Relaxed surfaces of MnAuHg (P4mm)

Miller indices refer to the conventional cell with roughly a = 3.3 Å, c = 10.0 Å. A slab's termination, or an adsorbate's site, needn't be the most stable one. Unless it was free, the lattice is the bulk crystal's, which may come from another functional.

A (001) slab (2 Au, 2 Hg and 2 Mn atoms, net moment 0.1 μB), relaxed in r2SCAN with the first 2 atoms held:
6
Lattice="3.1917 0 0 0 3.1917 0 0 0 22.9702" pbc="T T F"
Au 1.596 1.596 10.611
Mn 0 0 12.254
Hg 1.596 1.596 7.21
Mn 0 0 9.058
Au 1.596 1.596 13.837
Hg 0 0 15.947

A (001) slab (4 Au, 4 Hg and 4 Mn atoms), relaxed in r2SCAN with the first 6 atoms held:
12
Lattice="3.1917 0 0 0 6.3834 0 0 0 25.2554" pbc="T T F"
Mn 0 0 11.319
Mn 0 3.192 11.319
Au 1.596 1.596 12.896
Au 1.596 4.788 12.896
Mn 0 0 14.539
Mn 0 3.192 14.539
Hg 0 0 7.085
Hg 1.596 1.636 9.425
Hg 1.596 4.747 9.425
Au 1.596 1.514 16.111
Au 1.596 4.869 16.111
Hg 0 3.192 18.008

A (001) slab (2 Au, 2 Hg and 2 Mn atoms, net moment 0.2 μB), relaxed in RPBE with the first 3 atoms held:
6
Lattice="3.2676 0 0 0 3.2676 0 0 0 23.0226" pbc="T T F"
Hg 1.634 1.634 5.944
Mn 0 0 7.834
Au 1.634 1.634 9.362
Mn 0 0 10.989
Au 1.634 1.634 12.559
Hg 0 0 14.965

A (001) slab with O added as an adsorbate (8 Au, 8 Hg, 8 Mn and 1 O atoms, net moment 0.6 μB), relaxed in RPBE with the first 12 atoms held:
25
Lattice="6.5352 0 0 0 6.5352 0 0 0 23.0226" pbc="T T F"
Hg 0 0 5.557
Hg 3.268 0 5.557
Hg 0 3.268 5.557
Hg 3.268 3.268 5.557
Au 1.634 1.634 7.963
Au 4.901 1.634 7.963
Au 1.634 4.901 7.963
Au 4.901 4.901 7.963
Mn 0 0 9.533
Mn 3.268 0 9.533
Mn 0 3.268 9.533
Mn 3.268 3.268 9.533
Au 1.639 1.639 11.161
Au 4.896 1.639 11.161
Au 1.639 4.896 11.161
Au 4.896 4.896 11.161
Mn 0 0 12.686
Mn 3.268 0 12.675
Mn 0 3.268 12.675
Mn 3.268 3.268 12.688
O 0 0 14.629
Hg 1.756 1.756 14.632
Hg 4.78 1.756 14.632
Hg 1.756 4.78 14.632
Hg 4.78 4.78 14.632

A (001) slab (8 Au, 8 Hg and 8 Mn atoms, net moment 0.7 μB), relaxed in RPBE with the first 12 atoms held:
24
Lattice="6.5352 0 0 0 6.5352 0 0 0 23.0226" pbc="T T F"
Hg 0 0 5.557
Hg 3.268 0 5.557
Hg 0 3.268 5.557
Hg 3.268 3.268 5.557
Au 1.634 1.634 7.963
Au 4.901 1.634 7.963
Au 1.634 4.901 7.963
Au 4.901 4.901 7.963
Mn 0 0 9.533
Mn 3.268 0 9.533
Mn 0 3.268 9.533
Mn 3.268 3.268 9.533
Au 1.633 1.633 11.162
Au 4.902 1.633 11.162
Au 1.633 4.902 11.162
Au 4.902 4.902 11.162
Mn 0 0 12.687
Mn 3.268 0 12.685
Mn 0 3.268 12.685
Mn 3.268 3.268 12.683
Hg 1.635 1.635 14.599
Hg 4.901 1.635 14.599
Hg 1.635 4.901 14.599
Hg 4.901 4.901 14.599
